Relaxed structures: C2/m In2Si2O7(110) on Pm-3m SrTiO3(100)

3 cells of In2Si2O7(110) on 5 of SrTiO3(100), with [1-10] along [011]; the film is strained by +3.3% and −3.2% in the plane and +0.1% along its normal. The learned potential PET-MAD placed the film on the substrate, for up to three pairs of terminations. DFT then relaxed up to 6 Å on each side of the interface, with the rest of the substrate held and the rest of the film rigid, and the same atoms of each slab alone.

The interface (24 In, 159 O, 24 Si, 25 Sr and 25 Ti atoms), relaxed in r2SCAN+rVV10:
257
Lattice="3.902 3.902 0 -11.7059 7.804 0 0 0 53.76" pbc="T T F"
O -1.954 1.948 7.234
O 1.948 1.948 7.234
O -5.856 5.85 7.234
O -1.954 5.85 7.234
O -5.856 9.752 7.234
Sr -3.898 3.904 7.443
Sr 0.004 3.904 7.443
Sr -11.702 7.806 7.443
Sr -7.8 7.806 7.443
Sr -3.898 7.806 7.443
Ti -1.95 1.952 9.135
Ti 1.952 1.952 9.135
Ti -5.852 5.854 9.135
Ti -1.95 5.854 9.135
Ti -5.852 9.756 9.135
O -0.001 1.949 9.18
O -1.952 3.9 9.179
O 1.95 3.9 9.179
O -7.805 5.851 9.18
O -3.903 5.851 9.18
O -0.001 5.851 9.18
O -9.756 7.802 9.179
O -5.854 7.802 9.179
O -1.952 7.802 9.179
O -7.805 9.753 9.18
O -1.952 1.949 11.146
O 1.95 1.949 11.146
O -5.854 5.851 11.146
O -1.952 5.851 11.146
O -5.854 9.753 11.146
Sr 0.002 0.001 11.188
Sr -3.9 3.903 11.188
Sr 0.002 3.903 11.188
Sr -7.802 7.805 11.188
Sr -3.9 7.805 11.188
Ti -1.951 1.951 13.081
O 0 1.951 13.081
Ti 1.951 1.951 13.081
O -5.853 3.902 13.081
O -1.951 3.902 13.081
O 1.951 3.902 13.081
O -7.804 5.853 13.081
Ti -5.853 5.853 13.081
O -3.902 5.853 13.081
Ti -1.951 5.853 13.081
O 0 5.853 13.081
O -9.755 7.804 13.081
O -5.853 7.804 13.081
O -7.804 9.755 13.081
Ti -5.853 9.755 13.081
Sr 0 0 15.032
O -1.951 1.951 15.032
O 1.951 1.951 15.032
Sr -3.902 3.902 15.032
Sr 0 3.902 15.032
O -5.853 5.853 15.032
O -1.951 5.853 15.032
Sr -7.804 7.804 15.032
Sr -3.902 7.804 15.032
O -5.853 9.755 15.032
Ti -1.951 1.951 16.983
O 0 1.951 16.983
Ti 1.951 1.951 16.983
O -5.853 3.902 16.983
O -1.951 3.902 16.983
O 1.951 3.902 16.983
O -7.804 5.853 16.983
Ti -5.853 5.853 16.983
O -3.902 5.853 16.983
Ti -1.951 5.853 16.983
O 0 5.853 16.983
O -9.755 7.804 16.983
O -5.853 7.804 16.983
O -7.804 9.755 16.983
Ti -5.853 9.755 16.983
Sr 0 0 18.934
O -1.951 1.951 18.934
O 1.951 1.951 18.934
Sr -3.902 3.902 18.934
Sr 0 3.902 18.934
O -5.853 5.853 18.934
O -1.951 5.853 18.934
Sr -7.804 7.804 18.934
Sr -3.902 7.804 18.934
O -5.853 9.755 18.934
O -7.789 9.804 20.697
O -1.927 3.913 20.757
O -3.926 5.828 20.784
Ti -1.911 1.968 20.872
O 1.96 3.971 20.902
O -7.821 5.835 20.934
Ti -5.859 5.781 20.88
Ti -1.991 5.785 20.879
O -9.722 7.84 20.894
O -5.879 7.797 20.874
O -2 7.769 20.945
Ti -9.684 9.74 20.881
Ti -5.868 9.702 20.868
O 0.033 1.988 20.959
O -0.03 5.89 20.974
O -1.962 2.21 22.848
Sr 0.146 3.984 22.798
O -5.735 5.841 22.814
Sr -3.982 7.639 22.85
Sr -7.808 7.738 22.778
Sr -11.59 7.81 22.828
O -6.11 9.773 22.788
O -9.387 9.861 22.804
Sr -3.99 3.791 22.931
O -2.262 5.597 22.918
O 0.188 2.059 24.338
O -7.905 5.778 24.364
O 2.043 4.084 24.645
O -0.228 5.735 24.585
O -2.104 7.721 24.567
O -9.589 7.967 24.605
Ti -1.609 1.936 24.655
Ti -6.068 5.651 24.689
O -6.04 7.846 24.653
Ti -5.83 9.607 24.686
Ti -9.631 9.721 24.719
Ti -1.941 5.752 24.816
O -4.278 5.917 25.148
O -7.682 10.093 25.14
O -2.193 3.738 25.32
O -2.445 6.158 26.75
O -5.448 9.944 26.678
O -0.561 2.039 26.792
O 2.109 2.116 26.81
O -6.574 5.933 26.778
In -4.506 6.496 27.173
In -7.522 10.431 27.209
O 0.064 5.633 27.33
In -2.277 2.977 27.376
Si -8.003 5.881 27.583
Si 0.763 1.993 27.714
Si -1.369 5.924 27.918
O -4.284 8.305 28.309
O -10.981 8.278 28.387
O -1.941 4.578 28.666
O -8.031 7.048 28.711
O 0.868 3.162 28.848
O -1.477 7.242 28.822
O -7.246 9.578 29.142
O -4.541 5.789 29.224
O -1.932 1.827 29.303
Si -7.653 8.156 29.843
Si 1.449 4.304 29.89
Si -4.986 4.399 29.973
In -10.87 7.615 30.412
In -4.334 7.665 30.404
In -1.693 3.698 30.531
O 2.657 3.587 30.73
O -6.426 7.561 30.734
O -3.817 3.699 30.843
O -8.948 8.313 30.82
O -6.339 4.519 30.872
O 0.194 4.482 30.92
O 0.634 1.517 31.982
O -1.888 2.254 31.985
O -1.967 5.419 31.982
O -4.49 6.156 31.985
O -4.569 9.321 31.982
O -7.091 10.058 31.985
In -6.555 6.107 32.4
In -0.052 6.107 32.4
In -9.156 10.009 32.4
Si -0.694 1.662 32.906
Si -3.296 5.564 32.906
Si -5.897 9.466 32.906
O -3.669 4.137 33.616
O 2.834 4.137 33.616
O -6.271 8.039 33.616
O -0.418 2.818 34.008
O -9.522 6.72 34.008
O -3.019 6.72 34.008
O -6.266 5.403 34.391
O 0.237 5.403 34.391
O -8.867 9.305 34.391
Si -0.135 3.977 35.103
Si -9.239 7.879 35.103
Si -2.736 7.879 35.103
In -3.378 3.433 35.607
In 3.125 3.433 35.607
In -5.98 7.335 35.607
O 1.06 3.387 36.023
O -1.463 4.124 36.029
O -8.044 7.289 36.023
O -1.541 7.289 36.023
O -10.568 8.026 36.029
O -4.064 8.026 36.029
O -0.97 1.21 37.163
O -3.571 5.112 37.163
O -6.093 5.85 37.167
O 0.41 5.85 37.167
O -6.172 9.014 37.163
O -8.695 9.752 37.167
In 0.946 1.898 37.582
In -8.159 5.8 37.582
In -1.655 5.8 37.582
Si -4.9 5.258 38.088
Si 1.604 5.258 38.088
Si -7.501 9.16 38.088
O -5.273 3.831 38.797
O 1.23 3.831 38.797
O -7.875 7.733 38.797
O -2.022 2.511 39.189
O -4.623 6.413 39.189
O -7.224 10.315 39.189
O -1.366 5.096 39.572
O -10.471 8.998 39.572
O -3.968 8.998 39.572
Si -1.739 3.67 40.285
Si -10.843 7.572 40.285
Si -4.34 7.572 40.285
In 1.521 3.126 40.789
In -7.584 7.028 40.789
In -1.08 7.028 40.789
O -0.544 3.081 41.205
O -3.067 3.818 41.21
O 3.437 3.818 41.21
O -9.648 6.983 41.205
O -3.145 6.983 41.205
O -5.668 7.72 41.21
O -5.199 4.809 42.276
O 1.304 4.809 42.276
O -7.8 8.711 42.276
O 1.402 1.73 42.44
O -7.703 5.632 42.44
O -1.2 5.632 42.44
In -0.688 1.577 42.751
In -3.289 5.479 42.751
In -5.89 9.381 42.751
Si -6.476 4.969 43.269
Si 0.027 4.969 43.269
Si -9.077 8.871 43.269
O -0.451 3.54 43.895
O -9.556 7.442 43.895
O -3.053 7.442 43.895
O -5.997 6.022 44.409
O 0.506 6.022 44.409
O -8.599 9.924 44.409
O -0.646 0.87 44.809
O -3.247 4.772 44.809
O -5.848 8.674 44.809
Si -3.448 3.286 45.563
Si 3.056 3.286 45.563
Si -6.049 7.188 45.563
In -0.29 2.742 45.823
In -9.395 6.644 45.823
In -2.891 6.644 45.823
O 1.623 3.175 46.316
O -7.482 7.077 46.316
O -0.978 7.077 46.316
O -2.152 3.129 46.532
O -4.754 7.031 46.532
O -7.355 10.933 46.532

The strained slab of C2/m In2Si2O7(110) alone (24 In, 84 O and 24 Si atoms), relaxed in r2SCAN+rVV10:
132
Lattice="3.902 3.902 0 -11.7059 7.804 0 0 0 33.6" pbc="T T F"
O -0.279 2.184 6.87
O -2.88 6.087 6.87
O -5.482 9.989 6.87
O -6.656 6.053 7.091
O -0.153 6.053 7.091
O -9.258 9.954 7.092
In -2.14 2.576 7.567
In -4.741 6.479 7.567
In -7.342 10.38 7.568
Si 1.015 2.03 7.842
Si -8.09 5.932 7.842
Si -1.587 5.932 7.842
O -1.786 4.444 8.592
O -10.89 8.346 8.592
O -4.387 8.346 8.592
O 0.954 3.19 8.999
O -8.151 7.093 8.999
O -1.647 7.093 8.999
O -1.987 1.777 9.494
O -4.588 5.679 9.493
O -7.19 9.581 9.494
Si -5.063 4.251 10.128
Si 1.44 4.25 10.128
Si -7.665 8.153 10.128
In -1.745 3.738 10.645
In -10.85 7.64 10.645
In -4.346 7.64 10.645
O -3.834 3.594 10.96
O 2.669 3.594 10.96
O -6.435 7.496 10.96
O -6.339 4.416 11.123
O 0.164 4.416 11.124
O -8.94 8.318 11.124
O 0.633 1.504 12.186
O -1.89 2.241 12.19
O -1.969 5.406 12.186
O -4.491 6.143 12.19
O -4.57 9.308 12.186
O -7.093 10.045 12.19
In -6.556 6.094 12.604
In -0.053 6.094 12.604
In -9.158 9.996 12.604
Si -0.696 1.65 13.111
Si -3.297 5.552 13.111
Si -5.899 9.454 13.111
O -3.671 4.124 13.82
O 2.832 4.124 13.82
O -6.272 8.026 13.82
O -0.419 2.805 14.212
O -9.524 6.707 14.212
O -3.02 6.707 14.212
O -6.267 5.39 14.595
O 0.236 5.39 14.595
O -8.869 9.292 14.595
Si -0.136 3.964 15.307
Si -9.241 7.866 15.307
Si -2.738 7.866 15.307
In -3.38 3.42 15.811
In 3.123 3.42 15.811
In -5.981 7.322 15.811
O 1.059 3.374 16.228
O -1.464 4.111 16.233
O -8.046 7.276 16.228
O -1.543 7.276 16.228
O -10.569 8.013 16.233
O -4.066 8.013 16.233
O -0.971 1.198 17.368
O -3.573 5.1 17.368
O -6.095 5.837 17.372
O 0.408 5.837 17.372
O -6.174 9.002 17.368
O -8.696 9.739 17.372
In 0.944 1.885 17.786
In -8.16 5.787 17.786
In -1.657 5.787 17.786
Si -4.901 5.245 18.292
Si 1.602 5.245 18.292
Si -7.502 9.147 18.292
O -5.275 3.818 19.002
O 1.228 3.818 19.002
O -7.876 7.72 19.002
O -2.023 2.498 19.394
O -4.624 6.4 19.394
O -7.226 10.302 19.394
O -1.368 5.083 19.777
O -10.473 8.985 19.777
O -3.969 8.985 19.777
Si -1.74 3.658 20.489
Si -10.845 7.559 20.489
Si -4.341 7.559 20.489
In 1.519 3.113 20.993
In -7.585 7.015 20.993
In -1.082 7.015 20.993
O -0.545 3.068 21.409
O -3.068 3.805 21.415
O 3.435 3.805 21.415
O -9.65 6.97 21.409
O -3.147 6.97 21.409
O -5.67 7.707 21.415
O -5.201 4.796 22.48
O 1.303 4.796 22.48
O -7.802 8.698 22.48
O 1.4 1.718 22.645
O -7.705 5.62 22.645
O -1.201 5.62 22.645
In -0.689 1.564 22.955
In -3.291 5.466 22.955
In -5.892 9.368 22.955
Si -6.478 4.956 23.474
Si 0.026 4.956 23.474
Si -9.079 8.858 23.474
O -0.453 3.527 24.099
O -9.557 7.429 24.099
O -3.054 7.429 24.099
O -5.999 6.009 24.614
O 0.505 6.009 24.614
O -8.6 9.911 24.614
O -0.647 0.858 25.013
O -3.248 4.76 25.013
O -5.85 8.662 25.013
Si -3.449 3.273 25.767
Si 3.054 3.273 25.767
Si -6.051 7.175 25.767
In -0.291 2.729 26.027
In -9.396 6.631 26.027
In -2.893 6.631 26.027
O 1.621 3.163 26.521
O -7.483 7.064 26.521
O -0.98 7.064 26.521
O -2.154 3.116 26.736
O -4.755 7.018 26.736
O -7.356 10.92 26.736

The interface (24 In, 159 O, 24 Si, 25 Sr and 25 Ti atoms), relaxed in r2SCAN+rVV10:
257
Lattice="3.902 3.902 0 -11.7059 7.804 0 0 0 53.76" pbc="T T F"
O 0.046 1.98 7.174
O -5.815 3.937 7.167
O -1.913 3.937 7.167
O 1.989 3.937 7.167
O -7.758 5.881 7.174
O -3.856 5.881 7.174
O 0.046 5.881 7.174
O -9.717 7.839 7.167
O -5.815 7.839 7.167
O -7.758 9.783 7.174
Ti -2.012 1.905 7.261
Ti 1.89 1.905 7.261
Ti -5.914 5.806 7.261
Ti -2.012 5.806 7.261
Ti -5.914 9.708 7.261
Sr -3.937 3.886 9.002
Sr -0.035 3.886 9.002
Sr 3.867 3.886 9.002
Sr -7.839 7.787 9.002
Sr -3.937 7.788 9.002
O -1.932 1.957 9.102
O -5.834 5.859 9.102
O -1.932 5.859 9.102
O -9.736 9.761 9.102
O -5.834 9.761 9.102
Ti -1.994 1.948 11.07
Ti 1.908 1.948 11.07
O 0.022 1.952 11.052
O -5.825 3.902 11.053
O -1.923 3.902 11.053
O 1.979 3.903 11.053
Ti -5.896 5.85 11.07
Ti -1.994 5.85 11.07
O -7.782 5.854 11.052
O -3.88 5.854 11.052
O 0.022 5.854 11.052
O -9.727 7.804 11.053
O -5.825 7.805 11.053
O -7.782 9.756 11.052
Ti -5.896 9.752 11.07
Sr 0 0 12.991
O -1.951 1.951 12.991
O 1.951 1.951 12.991
Sr -3.902 3.902 12.991
Sr 0 3.902 12.991
O -5.853 5.853 12.991
O -1.951 5.853 12.991
Sr -7.804 7.804 12.991
Sr -3.902 7.804 12.991
O -5.853 9.755 12.991
Ti -1.951 1.951 14.942
O 0 1.951 14.942
Ti 1.951 1.951 14.942
O -5.853 3.902 14.942
O -1.951 3.902 14.942
O 1.951 3.902 14.942
O -7.804 5.853 14.942
Ti -5.853 5.853 14.942
O -3.902 5.853 14.942
Ti -1.951 5.853 14.942
O 0 5.853 14.942
O -9.755 7.804 14.942
O -5.853 7.804 14.942
O -7.804 9.755 14.942
Ti -5.853 9.755 14.942
Sr 0 0 16.893
O -1.951 1.951 16.893
O 1.951 1.951 16.893
Sr -3.902 3.902 16.893
Sr 0 3.902 16.893
O -5.853 5.853 16.893
O -1.951 5.853 16.893
Sr -7.804 7.804 16.893
Sr -3.902 7.804 16.893
O -5.853 9.755 16.893
Ti -1.951 1.951 18.844
O 0 1.951 18.844
Ti 1.951 1.951 18.844
O -5.853 3.902 18.844
O -1.951 3.902 18.844
O 1.951 3.902 18.844
O -7.804 5.853 18.844
Ti -5.853 5.853 18.844
O -3.902 5.853 18.844
Ti -1.951 5.853 18.844
O 0 5.853 18.844
O -9.755 7.804 18.844
O -5.853 7.804 18.844
O -7.804 9.755 18.844
Ti -5.853 9.755 18.844
O 1.924 1.933 20.752
O -1.963 2.002 20.807
Sr -3.942 3.939 20.772
Sr -0.012 3.912 20.757
O -1.876 5.807 20.758
O -5.925 5.921 20.783
Sr -7.79 7.769 20.781
Sr -3.859 7.771 20.776
O -5.777 9.732 20.846
Sr -7.801 11.696 20.766
O -5.834 3.932 22.631
O -3.875 5.878 22.607
O -7.806 9.716 22.649
Ti -1.952 1.936 22.658
O -0.028 1.954 22.726
O 1.952 3.935 22.673
Ti -5.88 9.7 22.706
Ti 1.934 1.948 22.785
O 0.051 5.835 22.809
Ti -1.954 5.851 22.814
O -9.79 7.764 22.805
O -1.95 3.869 22.869
Ti -5.795 5.821 22.883
O -5.878 7.823 22.863
O -7.852 5.844 23.004
Sr 3.867 3.885 24.513
O 1.966 2.089 24.578
Sr -3.819 3.763 24.646
Sr 0.019 3.839 24.606
O -1.94 6.03 24.593
Sr -3.809 7.762 24.611
Sr -7.984 7.852 24.589
O -5.533 5.785 24.696
O -1.859 1.862 25.106
O -6.378 9.766 25.134
O 0.314 0.772 26.788
O -4.781 8.301 26.823
O -2.602 4.642 26.861
O -6.078 4.319 27.044
O 0.131 4.665 26.956
O -8.613 8.468 26.957
In -1.707 1.374 27.181
In -6.633 9.257 27.177
In -4.399 5.265 27.62
Si -10.06 8.468 27.714
Si -1.248 4.56 27.796
Si -3.565 8.348 27.872
O -1.37 3.063 28.479
O -10.239 7.001 28.48
O -3.837 6.962 28.717
O 1.578 1.874 28.789
O -7.441 5.779 28.779
O -1.242 5.713 28.945
O 2.422 4.361 29.221
O -6.603 8.279 29.26
O -4.128 4.296 29.43
Si 1.998 2.946 29.929
Si -7.082 6.877 29.95
Si -0.651 6.758 30.051
In -1.198 2.308 30.47
In -6.415 10.149 30.48
In -3.791 6.253 30.657
O -3.294 2.2 30.824
O -5.915 6.166 30.846
O -8.505 10.086 30.816
O 0.693 3.078 30.906
O -8.405 7 30.893
O -1.872 6.913 31.115
O -1.433 4.029 32.059
O -3.955 4.766 32.063
O 2.548 4.767 32.063
O -10.537 7.931 32.059
O -4.034 7.931 32.059
O -6.556 8.668 32.063
In -6.02 4.717 32.477
In 0.483 4.717 32.477
In -8.621 8.619 32.477
Si -0.16 0.273 32.983
Si -2.761 4.175 32.983
Si -5.362 8.077 32.983
O -3.135 2.748 33.693
O -5.736 6.649 33.693
O -8.337 10.552 33.693
O 0.117 1.428 34.085
O -2.484 5.33 34.085
O -5.086 9.232 34.085
O -5.731 4.013 34.468
O 0.772 4.013 34.468
O -8.333 7.915 34.468
Si 0.4 2.587 35.18
Si -8.705 6.489 35.18
Si -2.201 6.489 35.18
In -2.844 2.043 35.684
In -5.445 5.945 35.684
In -8.046 9.847 35.684
O 1.595 1.997 36.1
O -0.928 2.735 36.106
O -7.51 5.899 36.1
O -1.006 5.899 36.1
O -3.529 6.636 36.106
O -6.131 10.538 36.106
O -3.037 3.723 37.241
O 3.467 3.723 37.241
O -5.559 4.46 37.245
O 0.944 4.46 37.245
O -5.638 7.625 37.241
O -8.16 8.362 37.245
In -1.121 4.411 37.659
In -10.225 8.312 37.659
In -3.722 8.312 37.659
Si -4.365 3.868 38.165
Si 2.138 3.868 38.165
Si -6.966 7.77 38.165
O 1.765 2.441 38.875
O -7.34 6.343 38.875
O -0.837 6.343 38.875
O -1.487 1.121 39.267
O -4.088 5.023 39.267
O -6.69 8.925 39.267
O -0.832 3.707 39.65
O -9.937 7.609 39.65
O -3.433 7.609 39.65
Si -1.204 2.281 40.362
Si -3.805 6.183 40.362
Si -6.407 10.085 40.362
In -7.049 5.638 40.866
In -0.546 5.639 40.866
In -9.65 9.54 40.866
O -0.009 1.691 41.282
O -2.532 2.428 41.288
O -2.61 5.593 41.282
O -5.133 6.33 41.288
O -5.212 9.495 41.282
O -7.735 10.232 41.288
O -4.665 3.419 42.353
O 1.839 3.419 42.353
O -7.266 7.321 42.353
O -0.665 4.243 42.517
O -9.77 8.145 42.517
O -3.267 8.145 42.517
In -0.153 0.187 42.828
In -2.754 4.089 42.828
In -5.356 7.991 42.828
Si 0.562 3.579 43.346
Si -8.543 7.481 43.346
Si -2.04 7.481 43.346
O 0.083 2.15 43.972
O -9.021 6.052 43.972
O -2.518 6.052 43.972
O -5.463 4.632 44.486
O 1.041 4.632 44.486
O -8.064 8.534 44.486
O -2.712 3.383 44.886
O -5.314 7.285 44.886
O -7.915 11.187 44.886
Si -5.514 5.798 45.64
Si 0.989 5.799 45.64
Si -8.116 9.7 45.64
In 0.245 1.353 45.9
In -2.357 5.255 45.9
In -4.958 9.156 45.9
O -6.947 5.688 46.393
O -0.444 5.688 46.393
O -9.548 9.59 46.393
O -1.618 1.739 46.609
O -4.219 5.641 46.609
O -6.82 9.543 46.609
